Relaxed point defects in Sr4Ti3Zr3O16 (C2)

Each is one defect in a periodic cell, named by the atoms that it adds and removes. Nearby atoms may have rearranged, and its site needn't be the most stable one. Unless it was free, the lattice is the bulk crystal's, which may come from another functional.

Ti in place of one O atom (O79Sr20Ti16Zr15, charge +2), loosely relaxed in r2SCAN:
130
Lattice="-8.4307 2.8194 0.02 -2.8102 -8.4583 0.0067 -0.0513 2.8194 21.2728" pbc="T T T"
O -9.835 -1.516 0.022
O -4.203 -1.512 0.035
O -7.025 1.312 0.049
O -4.226 1.301 0.02
O -9.85 -4.347 0.093
O -7.021 -4.33 0.057
O -4.226 -4.33 0.053
Sr -8.436 -5.652 1.897
Sr -2.817 -5.644 1.868
Sr -5.639 -2.815 1.888
Sr -8.446 -0.016 1.9
Sr -2.836 -0.012 1.894
O -5.624 -5.803 1.956
O -8.425 -2.871 1.968
O -2.727 -2.894 1.966
O -5.638 -0.132 1.958
O -8.545 2.65 1.978
Ti -5.629 -5.629 3.832
O -9.855 -4.343 3.763
O -4.218 -4.339 3.751
Ti -8.463 -2.845 3.842
O -7.018 -4.33 3.87
Ti -2.846 -2.838 3.86
O -7.047 -1.528 3.941
O -4.214 -1.52 3.876
Ti -5.644 -0.004 3.864
O -7.038 1.297 3.893
O -4.217 1.329 3.889
Ti -8.457 2.806 3.853
O -4.232 -7.169 3.968
O -9.822 -1.51 3.985
O -1.434 -1.523 4.026
Sr -8.4 -5.729 5.635
Sr -2.828 -5.713 5.581
Sr -5.67 -2.839 5.644
Sr -2.879 -0.064 5.669
Sr -8.415 -0.036 5.672
O -5.56 -0.09 5.8
O -5.541 -5.535 5.897
O -8.506 -3.131 5.867
O -3.061 -3.056 5.886
O -8.232 2.818 5.88
O -1.51 -1.505 7.425
O -7.12 -1.335 7.437
O -4.174 1.303 7.536
O -3.675 -4.89 7.942
Zr -2.817 -2.925 7.943
Zr -8.335 -2.846 7.892
Zr -5.618 -0.077 7.944
Zr -8.485 2.651 7.903
Zr -5.627 -5.762 7.962
O -6.881 -4.183 8.407
O -4.389 -1.684 8.395
O -7.012 1.382 8.419
O -9.695 -1.392 8.528
O -1.521 1.159 8.534
Ti -2.489 -6.047 9.012
O -8.753 -3.118 10.03
O -2.815 -2.853 10.134
O -5.585 -0.008 10.083
O -8.224 3.063 10.056
O -5.697 -5.717 10.156
Zr -7.089 -4.282 10.629
Zr -4.28 -1.5 10.635
Zr -6.997 1.427 10.61
Zr -9.826 -1.359 10.733
Zr -1.536 1.332 10.733
O -2.878 -5.642 11.078
O -5.751 -2.824 11.132
O -2.818 -0.168 11.178
O -8.361 -0.002 11.152
O -5.548 2.697 11.185
O -7.088 -4.239 12.813
O -4.274 -1.474 12.81
O -7.086 1.453 12.821
O -9.827 -1.428 12.868
O -1.444 1.343 12.876
Zr -2.841 -5.673 13.293
Zr -5.679 -2.864 13.327
Zr -2.875 -0.084 13.34
Zr -8.42 0.004 13.344
Zr -5.641 2.783 13.341
O -4.216 -4.24 13.707
O -9.826 -4.211 13.754
O -7.005 -1.388 13.784
O -1.423 -1.443 13.768
O -4.214 1.392 13.769
O -2.912 -5.738 15.45
O -5.718 -2.966 15.475
O -8.478 -0.067 15.496
O -2.927 -0.146 15.487
O -5.732 2.696 15.488
Sr -8.461 -2.803 15.56
Sr -2.833 -2.835 15.554
Sr -5.648 0.004 15.594
Sr -8.456 2.832 15.554
Sr -2.822 2.808 15.554
Ti -2.857 -5.608 17.374
O -7.081 -4.335 17.406
O -4.255 -4.328 17.448
Ti -5.676 -2.797 17.391
O -9.889 -1.509 17.37
O -7.061 -1.503 17.442
O -4.274 -1.528 17.395
O -1.441 -1.5 17.449
Ti -8.479 0.037 17.401
Ti -2.862 0.02 17.393
O -7.078 1.308 17.448
O -4.251 1.319 17.445
O -1.457 1.301 17.383
Ti -5.671 2.853 17.398
O -7.066 4.145 17.438
O -2.835 -5.733 19.346
Sr -2.873 -2.812 19.335
Sr -8.482 2.838 19.347
Sr -2.874 2.833 19.339
O -5.686 -2.926 19.365
Sr -8.491 -2.81 19.351
O -8.514 -0.16 19.372
O -2.897 -0.132 19.352
Sr -5.672 0.014 19.351
O -5.676 2.721 19.364
Ti -2.882 -5.612 21.247
O -1.46 1.301 21.223
O -4.258 -4.327 21.28
Ti -5.683 -2.787 21.261
Ti -8.494 0.033 21.256
Ti -2.865 0.034 21.25
O -7.089 1.301 21.267
Ti -5.685 2.857 21.263

Ti in place of one O atom (O79Sr20Ti16Zr15, charge +4), loosely relaxed in r2SCAN:
130
Lattice="-8.4307 2.8194 0.02 -2.8102 -8.4583 0.0067 -0.0513 2.8194 21.2728" pbc="T T T"
O -4.205 -7.144 0.011
O -4.225 -4.325 0.048
O -4.2 -1.507 0.05
O -7.022 1.314 0.043
O -4.229 1.303 0.04
O -9.851 -4.342 0.084
O -7.02 -4.328 0.063
Sr -2.814 -5.634 1.847
Sr -8.436 -5.651 1.869
Sr -5.634 -2.813 1.872
Sr -8.437 -0.011 1.874
Sr -2.829 -0.003 1.866
O -5.61 -5.789 1.964
O -8.432 -2.86 1.974
O -2.737 -2.906 1.974
O -5.674 -0.148 1.967
O -8.52 2.674 1.979
Ti -5.636 -5.628 3.814
O -9.849 -4.335 3.78
O -4.227 -4.328 3.839
Ti -8.451 -2.839 3.823
Ti -2.819 -2.806 3.83
Ti -5.64 -0.007 3.846
Ti -8.439 2.818 3.821
O -7.03 -4.328 3.867
O -4.212 -1.511 3.879
O -7.041 1.303 3.899
O -4.234 1.307 3.871
O -4.218 -7.156 3.971
O -7.046 -1.551 3.974
O -9.82 -1.502 3.986
O -1.406 -1.5 4.004
Sr -2.821 -5.689 5.52
Sr -8.417 -5.721 5.575
Sr -5.619 -2.881 5.626
Sr -8.406 -0.05 5.63
Sr -2.852 -0.053 5.604
O -5.628 -0.085 5.839
O -5.679 -5.618 5.881
O -8.554 -3.138 5.936
O -2.964 -2.924 5.887
O -8.174 2.884 5.942
O -1.411 -1.403 7.522
O -7.273 -1.277 7.577
O -3.971 1.002 7.614
O -4.02 -4.564 7.785
Zr -5.789 -5.813 7.916
Zr -8.375 -2.856 7.933
Zr -2.814 -2.748 7.913
Zr -5.648 -0.091 7.946
Zr -8.373 2.692 7.94
O -7.172 -4.419 8.386
O -4.459 -1.727 8.419
O -6.751 1.61 8.417
O -9.931 -1.534 8.478
O -1.307 1.381 8.472
Ti -2.913 -5.62 8.833
O -5.646 -5.78 10.099
O -8.358 -2.815 10.124
O -2.727 -2.827 10.103
O -5.65 -0.102 10.097
O -8.503 2.652 10.131
Zr -4.292 -1.562 10.644
O -2.795 -5.728 10.724
Zr -7.025 -4.317 10.663
Zr -1.541 1.158 10.733
Zr -6.95 1.394 10.66
Zr -9.68 -1.342 10.757
O -5.585 -2.979 11.173
O -2.927 -0.13 11.176
O -8.338 -0.008 11.205
O -5.63 2.792 11.185
O -7.045 -4.276 12.815
O -9.875 -1.456 12.788
O -1.389 1.346 12.757
O -4.293 -1.446 12.85
O -6.979 1.344 12.869
Zr -2.841 -5.694 13.371
Zr -5.664 -2.884 13.361
Zr -2.883 -0.079 13.367
Zr -8.417 -0.013 13.384
Zr -5.623 2.785 13.372
O -4.195 -4.251 13.728
O -9.807 -4.218 13.738
O -1.385 -1.407 13.724
O -7.064 -1.466 13.787
O -4.129 1.452 13.783
O -2.91 -5.775 15.435
O -5.696 -2.961 15.491
O -2.925 -0.173 15.481
O -8.506 -0.08 15.495
O -5.727 2.697 15.493
Sr -8.448 -2.828 15.599
Sr -2.846 -2.829 15.59
Sr -5.65 -0.006 15.594
Sr -8.447 2.798 15.6
Sr -2.837 2.816 15.603
Ti -2.858 -5.618 17.401
O -7.081 -4.336 17.413
O -4.244 -4.333 17.447
Ti -5.673 -2.792 17.404
O -9.892 -1.525 17.372
O -7.059 -1.504 17.44
O -4.271 -1.526 17.415
Ti -8.48 0.026 17.416
Ti -2.863 0.019 17.397
O -7.083 1.3 17.437
O -4.25 1.314 17.434
O -1.459 1.296 17.378
Ti -5.67 2.846 17.41
O -7.066 4.134 17.449
O -1.441 -1.507 17.456
O -2.845 -5.744 19.345
Sr -2.871 -2.808 19.341
Sr -5.671 0.014 19.348
Sr -2.876 2.833 19.345
O -5.69 -2.934 19.371
Sr -8.486 -2.817 19.355
O -8.512 -0.166 19.371
O -2.892 -0.115 19.356
O -5.667 2.708 19.368
Sr -8.484 2.831 19.353
Ti -2.878 -5.604 21.239
Ti -8.492 0.036 21.247
Ti -2.865 0.041 21.237
O -1.459 1.306 21.249
Ti -5.68 -2.78 21.252
O -9.884 1.308 21.291
O -7.091 1.301 21.263
Ti -5.685 2.856 21.258

Ti in place of one O atom (O79Sr20Ti16Zr15, charge +6), loosely relaxed in r2SCAN:
130
Lattice="-8.4307 2.8194 0.02 -2.8102 -8.4583 0.0067 -0.0513 2.8194 21.2728" pbc="T T T"
O -7.034 -4.315 0.031
O -4.237 -4.313 0.019
O -9.84 -1.501 0.03
O -4.211 -1.498 0.03
O -7.028 1.326 0.04
O -9.862 -4.321 0.096
O -4.24 1.316 0.058
Sr -8.439 -5.646 1.833
Sr -2.829 -5.63 1.819
Sr -5.635 -2.814 1.835
Sr -8.446 -0.006 1.828
Sr -2.835 0.006 1.814
O -5.623 -5.718 1.954
O -2.759 -2.873 1.972
O -8.388 -2.833 1.984
O -5.707 -0.158 1.975
O -8.532 2.68 1.972
Ti -5.633 -5.618 3.772
O -9.851 -4.32 3.783
Ti -8.458 -2.833 3.792
Ti -2.811 -2.812 3.793
Ti -5.642 -0.005 3.807
O -4.242 1.326 3.834
Ti -8.449 2.831 3.772
O -4.223 -7.126 3.935
O -7.033 -4.303 3.946
O -4.225 -4.309 3.874
O -4.215 -1.496 3.925
O -7.058 1.328 3.925
O -9.824 -1.489 3.98
O -1.408 -1.48 4.033
O -7.049 -1.537 4.059
Sr -8.475 -5.687 5.532
Sr -2.866 -0.01 5.523
Sr -2.841 -5.676 5.581
Sr -5.594 -2.878 5.624
Sr -8.376 -0.037 5.601
O -5.643 -5.689 5.891
O -2.898 -2.967 5.916
O -5.577 0.027 5.883
O -8.213 3.027 6.039
O -8.72 -3.157 6.066
O -7.091 -1.421 7.582
O -1.151 -1.606 7.668
Zr -5.781 -5.836 7.845
O -3.736 0.858 7.764
Zr -2.725 -2.793 7.853
Zr -5.552 -0.051 7.907
O -4.364 -4.224 7.958
Zr -8.346 -2.805 7.971
Zr -8.389 2.708 7.976
O -7.286 -4.551 8.387
O -6.692 1.645 8.367
O -3.775 -6.759 8.548
O -10.17 -1.849 8.533
O -4.219 -1.6 8.451
Ti -3.703 -4.873 9.547
O -5.377 -5.663 10.095
O -2.91 -3.202 10.112
O -5.734 -0.223 10.074
O -8.38 2.647 10.146
O -8.293 -2.868 10.158
Zr -4.315 -1.549 10.619
Zr -7.021 -4.361 10.679
Zr -6.913 1.308 10.682
Zr -9.597 -1.508 10.83
Zr -1.384 1.033 10.76
O -2.824 -5.732 11.029
O -5.473 -3.115 11.096
O -2.834 -0.226 11.082
O -8.449 0.017 11.147
O -5.456 2.604 11.151
O -7.128 -4.206 12.765
O -9.793 -1.542 12.846
O -4.367 -1.398 12.765
O -1.362 1.235 12.777
O -7 1.342 12.811
Zr -5.665 -2.886 13.346
Zr -2.852 -5.725 13.365
Zr -2.904 -0.101 13.362
Zr -8.434 -0.017 13.386
Zr -5.623 2.762 13.369
O -9.835 -4.275 13.728
O -4.207 -4.268 13.673
O -7.052 -1.457 13.74
O -1.472 -1.494 13.709
O -4.085 1.49 13.724
O -2.929 -5.78 15.429
O -5.677 -2.952 15.448
O -2.95 -0.169 15.451
O -8.449 -0.036 15.472
O -5.727 2.651 15.465
Sr -8.458 -2.824 15.565
Sr -2.857 -2.845 15.59
Sr -5.67 -0.025 15.608
Sr -8.463 2.798 15.592
Sr -2.835 2.799 15.602
O -9.893 -1.519 17.323
Ti -2.859 -5.612 17.368
O -7.087 -4.334 17.358
O -4.248 -4.33 17.431
Ti -5.682 -2.795 17.375
O -7.064 -1.504 17.414
O -4.282 -1.526 17.399
O -1.449 -1.506 17.42
Ti -8.486 0.037 17.396
Ti -2.873 0.02 17.374
O -4.255 1.314 17.428
O -1.468 1.294 17.366
Ti -5.677 2.848 17.378
O -7.067 4.136 17.411
O -7.088 1.309 17.452
O -2.828 -5.724 19.327
O -5.712 -2.94 19.344
Sr -8.493 -2.813 19.319
Sr -2.881 -2.804 19.316
O -2.888 -0.116 19.333
Sr -5.677 0.02 19.326
Sr -8.49 2.842 19.325
O -5.656 2.753 19.348
Sr -2.883 2.837 19.314
O -8.545 -0.16 19.35
Ti -2.882 -5.593 21.199
Ti -5.695 -2.77 21.208
Ti -8.501 0.042 21.207
Ti -2.873 0.046 21.194
O -7.101 1.315 21.227
O -1.471 1.32 21.229
Ti -5.696 2.863 21.216
O -4.267 -4.314 21.275

Ti in place of one O atom (O79Sr20Ti16Zr15, charge +3, atomic moments summing to 0.5 μB), loosely relaxed in r2SCAN:
130
Lattice="-8.4307 2.8194 0.02 -2.8102 -8.4583 0.0067 -0.0513 2.8194 21.2728" pbc="T T T"
O -4.215 -7.139 0.021
O -9.844 -1.51 0.027
O -4.212 -1.503 0.049
O -4.237 1.309 0.028
O -9.86 -4.34 0.104
O -7.032 -4.322 0.061
O -4.236 -4.319 0.064
O -7.035 1.32 0.053
Sr -8.44 -5.653 1.884
Sr -2.828 -5.633 1.853
Sr -5.641 -2.807 1.877
Sr -8.447 -0.017 1.885
Sr -2.844 -0.002 1.881
O -5.644 -5.789 1.964
O -8.433 -2.867 1.982
O -2.718 -2.879 1.979
O -5.661 -0.12 1.973
O -8.553 2.645 1.996
Ti -5.634 -5.623 3.823
O -9.864 -4.346 3.78
O -4.224 -4.334 3.752
Ti -8.47 -2.849 3.826
Ti -2.84 -2.828 3.847
Ti -8.457 2.813 3.834
O -7.036 -4.327 3.905
O -4.212 -1.512 3.878
Ti -5.641 0.006 3.865
O -7.048 1.307 3.935
O -4.224 1.334 3.9
O -4.242 -7.17 3.971
O -9.825 -1.51 3.993
O -7.057 -1.542 3.97
O -1.429 -1.52 4.075
Sr -8.401 -5.735 5.643
Sr -2.849 -5.697 5.554
Sr -5.654 -2.837 5.627
Sr -8.405 -0.069 5.651
Sr -2.884 -0.063 5.657
O -5.55 -0.083 5.811
O -5.521 -5.523 5.908
O -8.59 -3.149 5.945
O -3.089 -3.078 5.906
O -8.227 2.906 5.966
O -1.471 -1.61 7.435
O -7.08 -1.336 7.446
O -4.141 1.306 7.539
Zr -2.846 -2.988 7.943
Zr -8.273 -2.796 7.906
Zr -5.574 -0.06 7.946
Zr -8.552 2.557 7.911
Zr -5.601 -5.76 7.956
O -3.609 -4.974 7.956
O -6.852 -4.179 8.401
O -4.362 -1.684 8.389
O -6.978 1.395 8.407
O -9.68 -1.413 8.542
O -1.516 1.122 8.524
Ti -10.862 -3.307 9.081
O -8.766 -3.166 10.016
O -8.188 3.08 10.035
O -5.676 -5.723 10.149
O -2.826 -2.891 10.133
O -5.571 -0.013 10.08
Zr -7.071 -4.298 10.631
Zr -4.269 -1.511 10.636
Zr -6.976 1.417 10.613
Zr -9.816 -1.365 10.732
Zr -1.532 1.323 10.732
O -2.872 -5.644 11.063
O -5.757 -2.819 11.122
O -8.363 -0.002 11.135
O -2.793 -0.186 11.166
O -5.529 2.683 11.18
O -7.083 -4.242 12.804
O -4.274 -1.469 12.799
O -7.084 1.45 12.806
O -9.828 -1.428 12.854
O -1.447 1.354 12.858
Zr -2.843 -5.669 13.299
Zr -5.682 -2.858 13.323
Zr -2.875 -0.08 13.337
Zr -8.423 0.008 13.34
Zr -5.643 2.785 13.34
O -9.829 -4.211 13.743
O -4.218 -4.232 13.7
O -7.011 -1.385 13.776
O -1.422 -1.437 13.76
O -4.217 1.391 13.766
O -2.913 -5.735 15.442
O -5.721 -2.958 15.47
Sr -2.839 -2.828 15.549
O -8.481 -0.059 15.489
O -2.922 -0.14 15.482
O -5.733 2.704 15.485
Sr -2.829 2.814 15.55
Sr -8.464 -2.8 15.555
Sr -5.651 0.008 15.589
Sr -8.46 2.834 15.554
Ti -2.861 -5.6 17.362
O -7.084 -4.328 17.406
O -4.258 -4.322 17.442
Ti -5.68 -2.788 17.381
O -9.894 -1.504 17.365
O -7.066 -1.498 17.439
O -4.278 -1.52 17.392
O -1.445 -1.495 17.448
Ti -8.482 0.044 17.391
Ti -2.865 0.03 17.382
O -7.083 1.314 17.444
O -4.254 1.326 17.441
O -1.461 1.309 17.382
Ti -5.674 2.859 17.391
O -7.07 4.151 17.438
O -2.842 -5.72 19.347
Sr -8.495 -2.806 19.339
Sr -2.881 -2.803 19.324
Sr -5.677 0.021 19.342
Sr -8.488 2.844 19.336
Sr -2.88 2.842 19.33
O -5.69 -2.918 19.367
O -8.521 -0.155 19.372
O -2.905 -0.121 19.355
O -5.682 2.725 19.367
Ti -2.891 -5.604 21.23
Ti -8.505 0.036 21.241
Ti -2.873 0.044 21.238
O -1.467 1.31 21.228
Ti -5.694 -2.777 21.252
O -7.1 1.307 21.275
Ti -5.697 2.864 21.255

Ti in place of one O atom (O79Sr20Ti16Zr15, charge +5, atomic moments summing to 0.9 μB), loosely relaxed in r2SCAN:
130
Lattice="-8.4307 2.8194 0.02 -2.8102 -8.4583 0.0067 -0.0513 2.8194 21.2728" pbc="T T T"
O -7.035 -4.314 0.047
O -4.238 -4.313 0.022
O -9.841 -1.498 0.025
O -4.214 -1.494 0.045
O -7.032 1.329 0.042
O -9.861 -4.321 0.101
O -4.243 1.314 0.069
Sr -8.438 -5.645 1.846
Sr -2.828 -5.626 1.84
Sr -8.448 -0.001 1.845
Sr -2.832 0.008 1.831
Sr -5.639 -2.813 1.852
O -5.608 -5.727 1.957
O -2.759 -2.896 1.972
O -8.401 -2.818 1.989
O -5.731 -0.166 1.974
O -8.527 2.692 1.977
Ti -5.635 -5.616 3.79
O -9.846 -4.32 3.789
Ti -8.462 -2.827 3.808
Ti -2.812 -2.804 3.81
Ti -5.644 -0.002 3.816
O -4.249 1.316 3.803
Ti -8.448 2.836 3.788
O -7.036 -4.303 3.916
O -4.228 -4.316 3.889
O -4.224 -1.498 3.899
O -7.059 1.325 3.923
O -4.219 -7.128 3.951
O -9.829 -1.491 3.994
O -1.405 -1.475 4.004
O -7.051 -1.538 4.066
Sr -8.464 -5.69 5.546
Sr -2.875 -0.014 5.536
Sr -2.844 -5.676 5.623
Sr -5.59 -2.889 5.637
Sr -8.387 -0.035 5.616
O -5.73 -5.724 5.854
O -2.894 -2.888 5.871
O -5.566 0.038 5.878
O -8.691 -3.158 6.05
O -8.21 2.985 6.03
O -7.084 -1.407 7.571
O -4.349 -4.267 7.748
O -1.173 -1.65 7.653
Zr -5.783 -5.813 7.842
Zr -2.79 -2.827 7.848
O -3.732 0.859 7.76
Zr -5.539 -0.037 7.922
Zr -8.332 -2.801 7.971
Zr -8.42 2.659 7.981
O -7.29 -4.542 8.38
O -10.149 -1.867 8.442
O -4.265 -1.622 8.45
O -6.704 1.638 8.378
O -3.778 -6.806 8.452
Ti -3.562 -5 9.393
O -5.387 -5.652 10.059
O -2.886 -3.183 10.095
O -8.312 -2.868 10.147
O -5.69 -0.187 10.086
O -8.425 2.644 10.142
Zr -4.273 -1.561 10.615
Zr -7.008 -4.365 10.657
Zr -6.929 1.318 10.669
Zr -9.645 -1.514 10.827
Zr -1.389 1.107 10.757
O -2.776 -5.772 11.078
O -5.547 -3.029 11.117
O -2.841 -0.181 11.105
O -5.501 2.648 11.147
O -8.429 -0.011 11.162
O -7.094 -4.241 12.774
O -4.314 -1.442 12.781
O -1.385 1.255 12.797
O -7.006 1.357 12.807
O -9.797 -1.513 12.865
Zr -5.663 -2.885 13.335
Zr -2.849 -5.721 13.352
Zr -2.897 -0.102 13.356
Zr -8.423 -0.009 13.383
Zr -5.626 2.769 13.355
O -9.824 -4.26 13.746
O -4.209 -4.272 13.69
O -1.446 -1.474 13.73
O -4.131 1.448 13.744
O -7.036 -1.445 13.751
O -2.929 -5.781 15.438
O -5.68 -2.949 15.46
O -2.936 -0.163 15.466
O -8.446 -0.041 15.483
O -5.729 2.664 15.473
Sr -8.452 -2.819 15.566
Sr -2.854 -2.84 15.582
Sr -5.662 -0.017 15.602
Sr -8.461 2.799 15.589
Sr -2.835 2.803 15.59
O -9.89 -1.516 17.33
Ti -2.858 -5.61 17.37
O -7.082 -4.333 17.369
O -4.249 -4.328 17.439
Ti -5.678 -2.794 17.38
O -7.062 -1.503 17.425
O -4.277 -1.524 17.407
O -1.446 -1.504 17.434
Ti -8.481 0.037 17.401
Ti -2.869 0.022 17.381
O -4.253 1.317 17.433
O -1.465 1.299 17.378
Ti -5.674 2.85 17.382
O -7.065 4.139 17.426
O -7.083 1.312 17.461
O -2.831 -5.721 19.336
Sr -8.491 -2.815 19.327
Sr -2.88 -2.803 19.322
O -2.892 -0.11 19.345
Sr -5.675 0.02 19.332
Sr -8.49 2.843 19.331
Sr -2.882 2.837 19.322
O -5.716 -2.94 19.355
O -8.542 -0.166 19.359
O -5.652 2.749 19.358
Ti -2.884 -5.59 21.211
Ti -5.694 -2.769 21.225
Ti -8.504 0.044 21.219
Ti -2.876 0.048 21.212
O -7.102 1.312 21.226
O -1.471 1.32 21.243
Ti -5.699 2.864 21.23
O -4.268 -4.312 21.277
